Relaxed point defects in Si3GeBr2H2 (Pm)

Each is one defect in a periodic cell, named by the atoms that it adds and removes. Nearby atoms may have rearranged, and its site needn't be the most stable one. Unless it was free, the lattice is the bulk crystal's, which may come from another functional.

One Ge vacancy (Br12Ge5H12Si18, charge +2), loosely relaxed in r2SCAN+rVV10:
47
Lattice="-6.7825 0 6.5998 6.7825 0 6.5999 0 11.75 0" pbc="T T T"
Si -1.212 2.091 2.447
Ge 2.208 7.747 2.402
Ge 2.249 3.848 2.465
Si -1.163 5.869 2.537
Si -1.209 9.704 2.457
H 2.731 0.628 2.746
Si -0.499 0.029 3.187
Si -0.033 7.812 3.232
Si -3.42 1.979 3.327
Si -0.005 3.947 3.254
Si -3.379 5.859 3.327
Si -3.42 9.792 3.346
Br 0.05 0.036 5.275
Br 3.338 1.871 5.444
Br 0.033 7.875 5.448
Br 3.38 9.818 5.356
Br -3.331 1.956 5.548
Br -0.004 3.906 5.475
Br 3.363 5.873 5.452
Br -3.354 5.869 5.552
Br -3.312 9.814 5.568
H -4.549 3.891 7.523
H -4.486 7.798 7.467
H 5.46 2.046 7.561
H 2.275 3.909 7.615
H 5.583 5.873 7.643
H 2.259 7.855 7.635
H -0.992 9.755 7.638
H 5.456 9.754 7.572
H 2.259 11.743 7.636
H -1.044 1.9 7.679
H -1.057 5.896 7.66
Si -0.998 9.812 9.128
Ge 2.26 0.008 9.184
Si -1.126 1.94 9.172
Ge 2.23 3.937 9.159
Si -1.119 5.861 9.152
Ge 2.265 7.814 9.182
Si -3.378 1.897 9.821
Si -3.364 5.8 9.829
Si -3.154 9.43 9.845
Si -0.039 3.905 9.902
Si -0.012 7.789 9.935
Si 0.003 0.031 9.957
Br -0.025 3.918 12.131
Br -0.029 7.844 12.154
Br 0.013 11.734 12.183

One Ge vacancy (Br12Ge5H12Si18, charge -2), loosely relaxed in r2SCAN+rVV10:
47
Lattice="-6.7825 0 6.5998 6.7825 0 6.5999 0 11.75 0" pbc="T T T"
H -1.1 5.854 1.078
Si -1.051 1.947 2.434
Si -1.145 9.779 2.488
Si -1.084 5.86 2.573
Ge 2.342 7.926 2.559
H 1.673 11.1 2.639
Ge 2.372 3.747 2.665
Si 0.157 11.705 2.947
Si 0.021 7.851 3.232
Si 0.039 3.882 3.261
Si -3.357 9.818 3.276
Si 3.279 1.605 3.437
Br 0.173 0.006 5.218
Br -3.301 1.964 5.362
Br 3.449 9.904 5.434
Br -0.027 3.893 5.52
Br -3.381 5.891 5.485
Br 3.423 5.925 5.506
Br 0.001 7.857 5.494
Br -3.321 9.845 5.527
Br 3.5 2.029 5.718
H 2.233 4.035 7.533
H 5.731 2.159 7.558
H -4.529 7.837 7.608
H 2.321 7.916 7.594
H 5.487 9.593 7.611
H 2.146 11.635 7.581
H -4.442 3.719 7.707
H -1.151 5.9 7.664
H -1.047 9.967 7.687
H -1.238 1.878 7.798
Ge 2.243 3.945 9.074
Ge 2.258 7.872 9.141
Ge 2.228 11.748 9.121
Si -1.16 5.908 9.159
Si -1.211 9.887 9.173
Si -1.251 1.959 9.296
Si 3.454 1.963 9.703
Si -3.53 10.145 9.741
Si -0.045 3.931 9.837
Si -3.419 5.863 9.84
Si 3.427 5.888 9.835
Si -0.073 7.908 9.809
Si -0.031 0.042 9.938
Br 0.086 3.981 12.087
Br 0.009 7.878 12.063
Br 0.104 0.014 12.198

One Ge vacancy (Br12Ge5H12Si18, charge +1, atomic moments summing to 0.4 μB), loosely relaxed in r2SCAN+rVV10:
47
Lattice="-6.7825 0 6.5998 6.7825 0 6.5999 0 11.75 0" pbc="T T T"
Ge 2.163 7.768 2.414
Si -1.132 1.958 2.493
Ge 2.229 3.886 2.475
Si -1.179 5.829 2.54
Si -1.196 9.722 2.492
H 2.754 0.681 2.819
Si -0.084 7.79 3.229
Si -0.117 11.69 3.157
Si -3.358 1.931 3.297
Si -0.032 3.89 3.253
Si -3.396 9.775 3.323
Br 3.359 5.91 5.45
Br 3.314 9.874 5.361
Br 0.079 11.739 5.368
Br -3.338 1.931 5.531
Br 3.391 1.958 5.475
Br -0.003 3.905 5.483
Br -3.385 5.864 5.537
Br 0.006 7.828 5.454
Br -3.354 9.802 5.558
H -4.542 3.897 7.532
H -4.552 7.808 7.476
H 5.581 2.006 7.604
H 2.283 3.905 7.606
H 5.567 5.838 7.647
H -1.087 5.888 7.641
H 2.224 7.848 7.624
H 5.508 9.71 7.601
H -1.055 9.823 7.631
H 2.238 11.723 7.626
H -1.051 1.913 7.669
Si -1.129 5.868 9.133
Si -1.078 9.844 9.121
Si -1.104 1.954 9.162
Ge 2.266 3.895 9.152
Ge 2.23 7.83 9.172
Ge 2.264 11.734 9.173
Si -3.368 5.838 9.824
Si -3.285 9.553 9.818
Si 0 0.025 9.939
Si -3.344 1.961 9.851
Si -0.019 3.917 9.881
Si 3.375 5.858 9.907
Si -0.055 7.811 9.9
Br -0.023 3.932 12.111
Br -0.08 7.864 12.126
Br -0.004 11.74 12.17

One Ge vacancy (Br12Ge5H12Si18, charge -1, atomic moments summing to 0.5 μB), loosely relaxed in r2SCAN+rVV10:
47
Lattice="-6.7825 0 6.5998 6.7825 0 6.5999 0 11.75 0" pbc="T T T"
H -1.107 5.875 1.103
H 1.181 0.003 2.052
Si -1.199 2.041 2.445
Si -1.188 9.703 2.43
Ge 2.345 3.745 2.593
Si -1.075 5.875 2.599
Ge 2.352 8.007 2.605
Si -0.105 -0.001 2.803
Si -3.37 1.971 3.303
Si 0.034 3.886 3.266
Si -3.338 5.877 3.284
Si 0.036 7.863 3.269
Si 3.381 10.144 3.303
Br 0.316 0.002 5.007
Br -3.273 1.918 5.541
Br 3.539 1.917 5.537
Br 0.015 3.869 5.517
Br -3.365 5.874 5.53
Br 3.403 5.867 5.472
Br 0.013 7.881 5.52
Br -3.279 9.823 5.506
Br 3.527 9.833 5.56
H 2.215 0.035 7.628
H 5.428 2.273 7.579
H -4.508 3.756 7.641
H 2.312 3.882 7.62
H 2.282 7.831 7.607
H 5.474 9.473 7.562
H -1.03 1.818 7.747
H -1.106 5.874 7.684
H -4.489 8.012 7.652
H -1.061 9.92 7.754
Ge 2.274 0.004 9.175
Si -1.136 1.914 9.24
Ge 2.257 3.926 9.167
Si -1.161 5.874 9.178
Ge 2.248 7.818 9.155
Si -1.145 9.836 9.249
Si -3.432 5.873 9.816
Si -3.397 1.605 9.878
Si -0.036 3.909 9.867
Si -0.041 7.839 9.871
Si 3.415 9.776 9.865
Si 0.027 0 9.98
Br 0.052 3.931 12.11
Br 0.049 7.811 12.113
Br 0.148 11.746 12.226

One Si vacancy (Br12Ge6H12Si17, charge +2), loosely relaxed in r2SCAN+rVV10:
47
Lattice="-6.7825 0 6.5998 6.7825 0 6.5999 0 11.75 0" pbc="T T T"
H -1.167 2.038 1.142
H -1.125 9.782 1.128
H -1.077 5.838 1.156
Ge 2.154 4.109 2.548
Ge 2.157 11.563 2.473
Si -1.172 1.978 2.634
Si -1.13 5.885 2.649
Ge 2.224 7.826 2.586
Si -1.142 9.783 2.623
Si -0.074 0.023 3.327
Si -3.384 5.875 3.341
Si -3.403 1.963 3.377
Si -0.077 3.907 3.405
Si 3.464 5.932 3.385
Si -0.035 7.841 3.374
Si -3.386 9.801 3.354
Br 3.453 1.944 3.542
Br 0.114 0.055 5.54
Br 3.392 9.866 5.531
Br -3.377 1.961 5.604
Br 0.088 3.887 5.615
Br 3.392 5.828 5.593
Br -3.385 5.859 5.575
Br 0.016 7.847 5.596
Br -3.367 9.804 5.588
H -4.38 0.222 7.604
H -4.519 7.787 7.641
H 2.288 7.848 7.64
H 2.237 0.041 7.669
H -1.36 1.94 7.729
H -4.409 3.724 7.669
H 2.254 3.86 7.661
H -1.179 5.886 7.712
H -1.1 9.807 7.693
Ge 2.26 0.014 9.215
Si -1.01 1.956 9.176
Ge 2.263 3.909 9.206
Si -1.112 5.908 9.203
Ge 2.29 7.84 9.185
Si -1.094 9.773 9.185
Si -0.026 3.959 9.939
Si 0.022 7.84 9.937
Si -3.314 9.749 9.919
Si -0.024 11.714 9.962
Br -0.114 0.052 12.186
Br -0.119 3.863 12.162
Br -0.018 7.833 12.168

One Si vacancy (Br12Ge6H12Si17, charge -2), loosely relaxed in r2SCAN+rVV10:
47
Lattice="-6.7825 0 6.5998 6.7825 0 6.5999 0 11.75 0" pbc="T T T"
H -1.11 1.863 1.092
H -1.108 9.838 1.123
Ge 2.287 0.217 2.645
Si -1.143 1.956 2.583
Ge 2.32 3.867 2.602
Si -1.141 5.887 2.582
Ge 2.266 7.873 2.566
Si -1.126 9.813 2.621
Si 0.001 3.934 3.233
Si -0.014 0.015 3.323
Si -0.023 7.84 3.28
Br -3.416 1.921 5.484
Br -0.06 3.921 5.49
Br -3.387 5.921 5.504
Br 3.339 5.978 5.549
Br -0.02 7.839 5.533
Br 3.439 9.84 5.451
Br -3.482 9.864 5.48
Br -0.021 0.001 5.583
Br 3.357 2.152 5.579
H -1.295 9.515 7.532
H 2.614 11.734 7.457
H -4.571 7.837 7.617
H 2.251 7.843 7.6
H -4.567 0.175 7.686
H 2.024 3.926 7.714
H -4.464 3.987 7.654
H 5.641 5.947 7.691
H -1.108 5.755 7.816
H -0.638 1.088 8.659
Si -1.179 9.725 9.004
Ge 2.346 11.743 8.979
Ge 2.227 7.811 9.149
Ge 2.047 3.936 9.27
Si -1.085 5.776 9.317
Si -0.004 11.705 9.382
Si 3.367 2.008 9.83
Si 3.387 5.836 9.846
Si -0.077 7.824 9.832
Si 3.394 9.785 9.833
Si -3.4 9.901 9.792
Si -3.001 2.047 9.884
Si -3.372 5.897 9.894
Si -0.26 3.664 10.061
Br -0.158 0.283 11.597
Br -0.019 8.002 12.078
Br 0.007 4.113 12.331

One Si vacancy (Br12Ge6H12Si17, charge +1, atomic moments summing to 0.5 μB), loosely relaxed in r2SCAN+rVV10:
47
Lattice="-6.7825 0 6.5998 6.7825 0 6.5999 0 11.75 0" pbc="T T T"
H -1.147 9.775 1.138
H -1.12 5.869 1.152
Ge 2.124 4.168 2.515
Ge 2.112 11.498 2.472
Si -1.153 1.963 2.623
Si -1.146 5.897 2.646
Ge 2.231 7.834 2.581
Si -1.159 9.771 2.632
Si -0.077 11.744 3.331
Si -3.379 1.961 3.379
Si -0.078 3.917 3.37
Si -3.38 5.896 3.352
Si -0.035 7.84 3.371
Si -3.386 9.778 3.355
Br 3.687 1.997 3.674
Br 3.388 9.839 5.54
Br 0.082 0.031 5.558
Br -3.378 1.963 5.61
Br 0.078 3.89 5.595
Br 3.387 5.837 5.566
Br -3.392 5.876 5.588
Br 0.016 7.842 5.601
Br -3.39 9.8 5.589
H -4.458 0.116 7.594
H -4.465 3.805 7.63
H -4.527 7.817 7.638
H 2.283 7.84 7.646
H 2.272 0.037 7.666
H 5.601 1.994 7.729
H 2.28 3.883 7.665
H -1.142 5.862 7.702
H -1.111 9.82 7.696
H -1.295 1.955 7.754
Ge 2.277 0.001 9.213
Si -1.009 1.966 9.213
Ge 2.282 3.923 9.212
Si -1.122 5.885 9.193
Ge 2.249 7.836 9.191
Si -1.119 9.791 9.188
Si -0.001 3.958 9.941
Si -3.341 5.915 9.944
Si -0.031 7.838 9.924
Si -3.345 9.768 9.916
Si -0.006 11.719 9.949
Br -0.07 0.034 12.177
Br -0.078 3.884 12.171
Br -0.02 7.833 12.159

One Si vacancy (Br12Ge6H12Si17, charge -1, atomic moments summing to 0.5 μB), relaxed in r2SCAN+rVV10:
47
Lattice="-6.7825 0 6.5998 6.7825 0 6.5999 0 11.75 0" pbc="T T T"
H -1.094 1.887 1.103
H -1.066 9.872 1.115
Ge 2.232 7.925 2.547
Si -1.131 1.964 2.595
Ge 2.289 3.957 2.601
Si -1.185 5.881 2.578
Si -1.074 9.846 2.611
Ge 2.417 0.249 2.659
Si 0.068 0.061 3.334
Si -0.024 3.947 3.261
Si 3.375 5.972 3.294
Si -0.051 7.844 3.279
Br -3.428 1.914 5.495
Br -0.068 3.94 5.51
Br -3.435 5.884 5.514
Br 3.328 6.003 5.54
Br -0.032 7.845 5.524
Br 3.459 9.834 5.475
Br -3.465 9.856 5.487
Br 0.016 0.032 5.586
Br 3.348 2.19 5.621
H -1.291 9.441 7.536
H 2.638 11.714 7.458
H 2.255 7.826 7.598
H -4.567 7.881 7.6
H -4.425 0.251 7.704
H 1.981 3.869 7.695
H -4.467 3.985 7.651
H 5.603 5.916 7.686
H -1.161 5.79 7.765
H -0.632 0.985 8.617
Si -1.156 9.652 9.006
Ge 2.369 11.703 8.977
Ge 2.263 7.801 9.145
Ge 2.003 3.857 9.248
Si -1.148 5.806 9.263
Si 0.024 11.63 9.369
Si 3.366 1.964 9.847
Si 3.443 9.772 9.848
Si -3.358 9.895 9.827
Si 3.336 5.793 9.864
Si -0.033 7.784 9.861
Si -3.026 2.201 9.976
Si -0.356 3.708 10.018
Br -0.175 0.276 11.568
Br -0.015 7.952 12.099
Br -0.103 4.045 12.258

One Br vacancy (Br11Ge6H12Si18, charge -1), relaxed in r2SCAN+rVV10:
47
Lattice="-6.7825 0 6.5998 6.7825 0 6.5999 0 11.75 0" pbc="T T T"
Ge 2.265 11.747 2.534
Si -1.15 1.941 2.564
Ge 2.279 3.894 2.55
Si -1.122 5.874 2.578
Ge 2.279 7.853 2.554
Si -1.151 9.805 2.566
Si -0.022 3.899 3.265
Si -0.022 7.848 3.27
Si -0.021 11.748 3.281
Br -3.407 1.938 5.492
Br 3.428 1.925 5.49
Br -0.01 3.895 5.51
Br -3.383 5.874 5.511
Br 3.397 5.87 5.515
Br -0.01 7.847 5.515
Br -3.414 9.808 5.49
Br 3.427 9.817 5.497
Br -0.004 11.746 5.519
H 2.154 0.005 7.617
H -4.52 3.923 7.603
H 2.273 3.931 7.598
H -4.52 7.827 7.607
H 2.269 7.815 7.599
H -4.557 11.742 7.586
H -1.073 1.889 7.705
H 5.663 1.933 7.669
H -1.138 5.874 7.691
H 5.662 5.876 7.683
H 5.664 9.808 7.672
H -1.079 9.855 7.708
Ge 2.254 3.904 9.146
Ge 2.254 7.841 9.147
Ge 2.07 0 9.169
Si -1.032 1.794 9.201
Si -1.112 5.873 9.186
Si -1.034 9.95 9.205
Si -3.301 1.939 9.839
Si 3.369 1.903 9.842
Si -3.302 9.809 9.846
Si 3.367 9.846 9.839
Si -0.051 3.857 9.851
Si -3.367 5.874 9.868
Si 3.407 5.874 9.865
Si -0.051 7.889 9.854
Si -0.032 -0.001 10.417
Br 0.006 3.885 12.106
Br 0.004 7.855 12.109

One interstitial Ge atom (Br12Ge7H12Si18, charge -2), loosely relaxed in r2SCAN+rVV10:
49
Lattice="-6.7825 0 6.5998 6.7825 0 6.5999 0 11.75 0" pbc="T T T"
H -1.132 9.811 1.148
H -0.754 1.357 1.163
Ge 2.162 7.74 2.403
Si -1.159 1.749 2.535
Si -1.168 5.755 2.463
Ge 2.297 3.678 2.609
Si -1.212 9.718 2.641
Ge 2.203 11.721 2.624
Si -0.057 3.763 3.125
Si -0.107 7.72 3.251
Si -0.072 11.628 3.461
Si 3.361 1.794 3.691
Br -3.378 1.774 5.321
Br 3.214 6.119 5.334
Br -0.058 3.855 5.38
Br -3.234 5.83 5.393
Br 3.28 9.669 5.41
Br -0.056 7.745 5.5
Br -3.47 9.679 5.531
Br -0.054 11.532 5.697
Ge 3.326 1.224 6.12
H 1.91 1.886 6.295
Br 4.376 3.39 6.769
H -4.718 7.821 7.464
H 1.768 3.937 7.584
H 5.72 5.921 7.586
H 2.169 7.781 7.583
H -4.711 0.098 7.683
H -4.322 3.543 7.67
H -1.023 5.607 7.747
H -1.168 9.671 7.662
H -1.24 2.1 7.92
Ge 2.173 11.568 8.652
Ge 2.136 3.764 9.069
Ge 2.231 7.763 9.133
Si -1.149 5.721 9.235
Si -1.16 9.727 9.153
Si -1.233 1.853 9.403
Si 3.306 1.719 9.637
Si 3.352 5.736 9.742
Si -3.453 5.781 9.719
Si -0.075 7.742 9.837
Si -3.438 9.69 9.758
Si 3.285 9.802 9.85
Si 0.049 11.658 9.847
Si -0.032 3.796 10.068
Br -0.074 7.79 12.09
Br -0.067 11.671 12.128
Br 0.553 4.037 12.216

One interstitial Ge atom (Br12Ge7H12Si18, charge -4), loosely relaxed in r2SCAN+rVV10:
49
Lattice="-6.7825 0 6.5998 6.7825 0 6.5999 0 11.75 0" pbc="T T T"
Si -1.019 2.204 2.377
Si -1.126 9.699 2.436
Ge 2.254 0.035 2.453
Ge 2.099 4.045 2.456
Si -1.179 5.8 2.458
Ge 2.277 7.817 2.556
Si -0.099 0.052 2.823
Si -0.044 7.758 3.134
Si -3.171 1.931 3.259
Si 3.187 2.09 3.281
Si 3.398 5.871 3.315
Si -3.298 9.713 3.275
Si -0.041 4.02 3.481
Br -0.053 11.748 5.186
Br -0.042 7.791 5.399
Br -3.335 1.954 5.503
Br 3.049 2.067 5.52
Br -3.369 5.899 5.517
Br -3.371 9.822 5.527
Br 3.269 9.815 5.52
Br 3.24 5.895 5.562
Br -0.229 4.049 6.697
H -4.208 0.035 7.541
H 5.464 2.209 7.513
H -4.369 4.072 7.535
H 2.732 3.908 7.607
H 5.415 5.993 7.586
H -4.405 7.81 7.612
H 5.403 9.448 7.592
H 2.076 7.862 7.723
H 4.266 11.66 7.74
H -1.837 1.628 7.764
H -1.414 6.576 7.839
H -1.135 9.625 7.84
Ge 0.981 0.937 7.946
Ge 3.014 11.699 8.694
Ge 2.26 3.739 9.072
Si -0.128 3.888 9.116
Si -1.426 1.927 9.165
Si -1.165 6.004 9.203
Ge 2.204 7.794 9.269
Si -1.139 9.84 9.321
Si -0.14 0.123 9.849
Si 3.372 5.78 9.855
Si -3.415 9.81 9.867
Si -0.068 7.872 10.069
Br -0.09 3.975 11.742
Br -0.003 0.026 12.261
Br 0.026 7.844 12.315

One interstitial Ge atom (Br12Ge7H12Si18, charge +1, atomic moments summing to 0.5 μB), loosely relaxed in r2SCAN+rVV10:
49
Lattice="-6.7825 0 6.5998 6.7825 0 6.5999 0 11.75 0" pbc="T T T"
H -0.872 1.911 1.168
Si -1.154 5.886 2.576
Ge 2.264 7.854 2.552
Si -1.141 9.772 2.561
Si -1.096 1.943 2.65
Ge 2.269 3.915 2.65
Ge 2.263 0.009 2.756
Si -0.034 3.943 3.3
Si -3.378 5.895 3.342
Si -0.017 7.827 3.269
Si 3.45 1.981 3.397
Si 3.412 9.775 3.38
Si -0.057 11.702 3.367
Br -3.41 1.954 5.42
Br 3.425 5.912 5.517
Br -0.008 7.793 5.506
Br -3.499 9.739 5.487
Br -0.131 4.136 5.593
Br -3.391 5.889 5.574
Br 3.39 9.789 5.616
Br -0.345 11.401 5.62
Br 3.846 2.09 5.652
Ge 1.173 1.86 6.308
H 2.332 11.652 7.514
H -1.399 1.976 7.649
H 2.404 4.13 7.553
H 2.215 7.738 7.603
H -4.475 7.921 7.609
H -4.54 3.768 7.706
H 5.617 5.816 7.682
H -1.16 6.016 7.661
H -1.273 9.638 7.709
H 5.682 9.826 7.669
H -4.57 0.128 7.805
Si -1.143 1.968 9.123
Ge 2.29 3.967 9.088
Si -1.133 5.911 9.149
Ge 2.24 7.816 9.146
Ge 2.269 11.729 9.066
Si -1.158 9.757 9.193
Si 3.395 1.966 9.776
Si -0.005 3.94 9.774
Si -0.025 11.74 9.771
Si -3.363 5.903 9.88
Si -0.023 7.832 9.939
Si 3.39 9.771 9.853
Br 0.11 3.962 12.014
Br 0.045 11.742 12.012
Br -0.017 7.821 12.17

One interstitial Ge atom (Br12Ge7H12Si18, charge -1, atomic moments summing to 0.6 μB), loosely relaxed in r2SCAN+rVV10:
49
Lattice="-6.7825 0 6.5998 6.7825 0 6.5999 0 11.75 0" pbc="T T T"
H -0.937 9.824 1.024
H -0.743 1.329 1.175
Si -1.163 5.749 2.412
Ge 2.23 7.687 2.434
Si -1.137 9.699 2.5
Si -1.104 1.738 2.56
Ge 2.213 11.649 2.599
Ge 2.323 3.659 2.724
Si -0.048 3.779 3.117
Si -0.07 7.7 3.182
Si -0.052 11.583 3.425
Si 3.288 1.695 3.762
Br -3.438 9.798 5.26
Br -3.344 1.793 5.359
Br -0.194 3.952 5.364
Br -3.289 5.96 5.394
Br -0.042 7.739 5.425
Br 3.424 9.681 5.43
Br 3.28 6.113 5.462
Br 0.001 11.431 5.672
Ge 2.78 1.255 6.175
H 1.516 2.142 6.385
Br 4.293 3.115 6.66
H 5.631 5.891 7.53
H -4.554 7.735 7.489
H 2.083 7.692 7.481
H -1.169 9.59 7.612
H -4.632 0.032 7.659
H 1.768 3.932 7.668
H -4.216 3.501 7.798
H -1.016 5.538 7.831
H -1.467 2.249 8.075
Ge 2.237 11.724 8.621
Ge 2.222 7.755 9.019
Si -1.139 9.702 9.101
Ge 2.147 3.812 9.159
Si -1.117 5.713 9.315
Si -1.273 1.892 9.522
Si 3.345 9.794 9.594
Si 3.377 1.808 9.69
Si 0.029 11.683 9.722
Si 3.376 5.788 9.756
Si -3.393 9.655 9.78
Si -3.407 5.753 9.853
Si -0.039 7.75 9.851
Si -0.015 3.809 10.202
Br 0.003 11.675 12.011
Br 0.023 7.836 12.094
Br 0.503 4.056 12.368

One interstitial Ge atom (Br12Ge7H12Si18, charge -3, atomic moments summing to 0.4 μB), loosely relaxed in r2SCAN+rVV10:
49
Lattice="-6.7825 0 6.5998 6.7825 0 6.5999 0 11.75 0" pbc="T T T"
Si -1.03 2.196 2.389
Ge 2.239 0.045 2.451
Ge 2.08 4.047 2.461
Si -1.174 5.789 2.461
Ge 2.264 7.807 2.544
Si -1.111 9.681 2.452
Si -0.108 0.045 2.874
Si -0.037 7.745 3.161
Si -3.191 1.959 3.263
Si 3.161 2.095 3.292
Si 3.388 5.866 3.314
Si -3.277 9.693 3.297
Si -0.054 4.009 3.5
Br -0.092 11.721 5.175
Br -0.04 7.794 5.418
Br -3.322 1.965 5.499
Br 3.062 2.063 5.528
Br -3.37 5.894 5.513
Br -3.362 9.809 5.539
Br 3.295 9.838 5.491
Br 3.247 5.905 5.556
Br -0.23 4.014 6.718
H -4.275 0.059 7.529
H 5.479 2.154 7.519
H -4.396 4.057 7.538
H 2.73 3.91 7.609
H 5.447 5.989 7.588
H -4.435 7.803 7.6
H 5.437 9.483 7.597
H 2.109 7.876 7.705
H 4.241 11.659 7.74
H -1.765 1.564 7.798
H -1.416 6.558 7.815
H -1.127 9.696 7.795
Ge 1.015 0.878 7.942
Ge 3.036 11.679 8.738
Ge 2.276 3.805 9.085
Si -0.125 3.911 9.143
Si -1.446 1.956 9.203
Si -1.178 6.008 9.188
Ge 2.205 7.802 9.252
Si -1.168 9.831 9.286
Si -3.44 9.814 9.84
Si -0.197 0.125 9.876
Si 3.381 5.808 9.863
Si -0.068 7.879 10.043
Br -0.088 3.974 11.737
Br 0.08 0.027 12.166
Br 0.014 7.874 12.283

One interstitial Si atom (Br12Ge6H12Si19, charge +2), relaxed in r2SCAN+rVV10:
49
Lattice="-6.7825 0 6.5998 6.7825 0 6.5999 0 11.75 0" pbc="T T T"
H -1.041 2.242 1.147
H -0.995 5.898 1.213
H -1.189 9.462 1.258
Ge 2.299 0.074 2.604
Si -1.103 2.026 2.622
Ge 2.219 7.801 2.585
Ge 2.281 3.891 2.703
Si -1.083 5.857 2.705
Si -1.076 9.725 2.731
Si -0.021 0.024 3.258
Si -3.354 5.882 3.304
Si 3.417 5.883 3.345
Si 3.452 1.961 3.491
Si 0.002 3.912 3.477
Si -0.003 7.786 3.49
Br -3.973 10.134 5.315
Br -3.628 1.925 5.35
Br 3.499 9.893 5.374
Br -3.505 6.124 5.519
Br -0.107 11.744 5.509
Br 3.59 5.999 5.569
Br 3.458 2.102 5.71
Br -0.077 3.889 5.701
Br 0.099 7.77 5.718
Br 6.557 0.075 6.492
H 2.537 0.009 7.201
H -1.521 9.713 7.221
H 2.492 7.797 7.411
H 2.185 4.125 7.558
H -1.233 5.665 7.623
H -4.705 7.717 7.645
H -4.355 0.334 7.685
H -1.226 1.989 7.815
H -4.533 3.861 7.756
Ge 2.374 0.05 8.724
Si -1.26 9.732 8.683
Ge 2.334 7.775 8.944
Ge 2.254 3.973 9.09
Si -1.177 5.746 9.114
Si -1.111 1.913 9.308
Si -0.045 7.81 9.337
Si 0.057 11.576 9.355
Si 3.384 9.82 9.585
Si 3.391 1.99 9.727
Si -3.383 9.793 9.736
Si 0.024 3.888 9.952
Si 0.523 10.624 11.458
Br -0.127 8.344 11.721
Br 0.052 4.071 12.176

One interstitial Si atom (Br12Ge6H12Si19, charge -2), loosely relaxed in r2SCAN+rVV10:
49
Lattice="-6.7825 0 6.5998 6.7825 0 6.5999 0 11.75 0" pbc="T T T"
H -0.767 2.496 1.205
H -0.68 9.193 1.218
H -0.935 5.863 1.314
Ge 2.259 7.794 2.549
Si -0.98 1.992 2.593
Ge 2.275 3.89 2.607
Si -0.961 9.728 2.584
Si -1.027 5.863 2.808
Si 0.188 11.739 3.099
Si -3.323 5.853 3.338
Si 0.038 3.888 3.549
Si 0.044 7.835 3.555
Br 3.219 9.594 5.247
Br 0.161 0 5.386
Br -3.208 1.921 5.421
Br 3.238 2.162 5.396
Br -3.146 9.734 5.414
Br -3.421 5.862 5.585
Br 3.487 5.878 5.573
Br 0.027 3.956 5.796
Br 0.072 7.733 5.802
H -5.99 1.247 6.044
Br 5.18 11.695 6.922
H 2.366 4.02 7.607
H 2.423 7.706 7.583
H 2.128 11.697 7.607
H -1.01 1.786 7.738
H -4.769 4.106 7.691
H -1.258 5.838 7.665
H -4.823 7.5 7.655
H -0.939 9.982 7.662
Ge -4.471 0.01 8.497
Ge 2.32 3.898 9.147
Si -1.115 5.847 9.147
Ge 2.335 7.807 9.123
Si -1.075 9.881 9.147
Si -1.094 1.836 9.231
Ge 2.227 11.716 9.152
Si -3.41 9.877 9.593
Si -3.408 1.822 9.734
Si 3.511 1.912 9.76
Si -0.01 3.861 9.808
Si -0.005 7.853 9.75
Si 3.528 9.787 9.759
Si -3.339 5.859 9.923
Si 0.019 11.707 10.219
Br 0.009 7.856 12.008
Br 0.005 3.98 12.06
Si 0.596 11.498 12.578

One interstitial Si atom (Br12Ge6H12Si19, charge -4), loosely relaxed in r2SCAN+rVV10:
49
Lattice="-6.7825 0 6.5998 6.7825 0 6.5999 0 11.75 0" pbc="T T T"
H -0.598 2.061 1.127
H -0.651 9.729 1.2
H -1.277 5.943 1.299
Ge 2.211 0.101 2.249
Si -1.115 1.982 2.523
Ge 2.282 3.778 2.623
Ge 2.21 7.896 2.617
Si -1.123 9.818 2.608
Si -1.189 5.881 2.792
Si -0.026 0.04 3.283
Si 3.312 5.858 3.254
Si -0.023 3.903 3.367
Si -0.059 7.87 3.418
Si -3.443 5.875 3.524
Si 3.386 1.753 3.552
Si 3.575 11.386 5.04
Br -3.437 2.05 5.108
Br -3.387 9.779 5.314
Br -0.276 0.116 5.528
Br 3.376 5.847 5.512
H 2.161 11.508 5.473
Br 0.008 3.943 5.629
Br 0.057 7.868 5.674
Br -3.387 5.894 5.775
Br 3.708 9.319 6.493
Br 3.477 2.355 6.658
H -4.977 0.196 7.358
H -4.685 3.947 7.682
H 2.104 7.354 7.745
H -4.751 7.717 7.682
H -0.893 9.661 7.691
H -1.038 2.053 7.759
H 1.915 4.613 7.785
H -1.101 5.843 7.779
Ge 2.087 11.704 8.493
Si -1.237 1.889 9.234
Si 3.315 1.936 9.221
Ge 2.144 4.021 9.204
Ge 2.218 7.787 9.224
Si -1.164 9.823 9.151
Si -1.184 5.86 9.27
Si 3.317 9.903 9.564
Si -3.428 9.969 9.75
Si 0.072 11.743 9.82
Si -0.086 7.85 9.932
Si -0.127 3.866 9.979
Br 0.1 11.71 12.117
Br -0.081 3.917 12.234
Br 0.022 7.768 12.184

One interstitial Si atom (Br12Ge6H12Si19, charge +1, atomic moments summing to 0.6 μB), loosely relaxed in r2SCAN+rVV10:
49
Lattice="-6.7825 0 6.5998 6.7825 0 6.5999 0 11.75 0" pbc="T T T"
H -1.098 2.279 1.134
H -1.05 5.936 1.186
H -1.121 9.458 1.182
Ge 2.309 0.062 2.579
Si -1.126 2.041 2.603
Ge 2.254 3.904 2.634
Ge 2.223 7.833 2.568
Si -1.108 5.891 2.682
Si -1.084 9.738 2.651
Si -0.017 0.031 3.203
Si -3.372 5.893 3.314
Si 3.431 1.983 3.422
Si -0.016 3.938 3.419
Si -0.007 7.82 3.454
Br -3.587 1.962 5.374
Br 3.482 9.831 5.418
Br -3.582 10.032 5.43
Br -0.035 0.017 5.463
Br 3.433 5.92 5.526
Br -3.475 6.003 5.546
Br 3.442 2.063 5.647
Br -0.047 3.912 5.647
Br 0.046 7.786 5.681
Br 6.59 0.145 6.433
H -1.462 9.624 7.336
H 2.574 11.698 7.299
H 2.433 7.835 7.514
H 2.21 4.131 7.556
H -1.258 5.715 7.613
H -4.706 7.799 7.624
H -4.297 0.227 7.652
H -1.323 2.127 7.71
H -4.557 3.852 7.685
Ge 2.352 0.022 8.816
Si -1.216 9.745 8.795
Ge 2.246 3.981 9.091
Si -1.179 5.802 9.097
Ge 2.301 7.82 9.052
Si -1.155 1.977 9.19
Si 0.013 11.669 9.397
Si -0.053 7.82 9.539
Si 3.375 1.993 9.739
Si 3.409 9.825 9.728
Si -3.365 9.801 9.78
Si -0.01 3.916 9.891
Si -3.387 5.886 9.891
Si 0.589 10.613 11.431
Br -0.157 8.026 11.865
Br 0.007 4.014 12.124
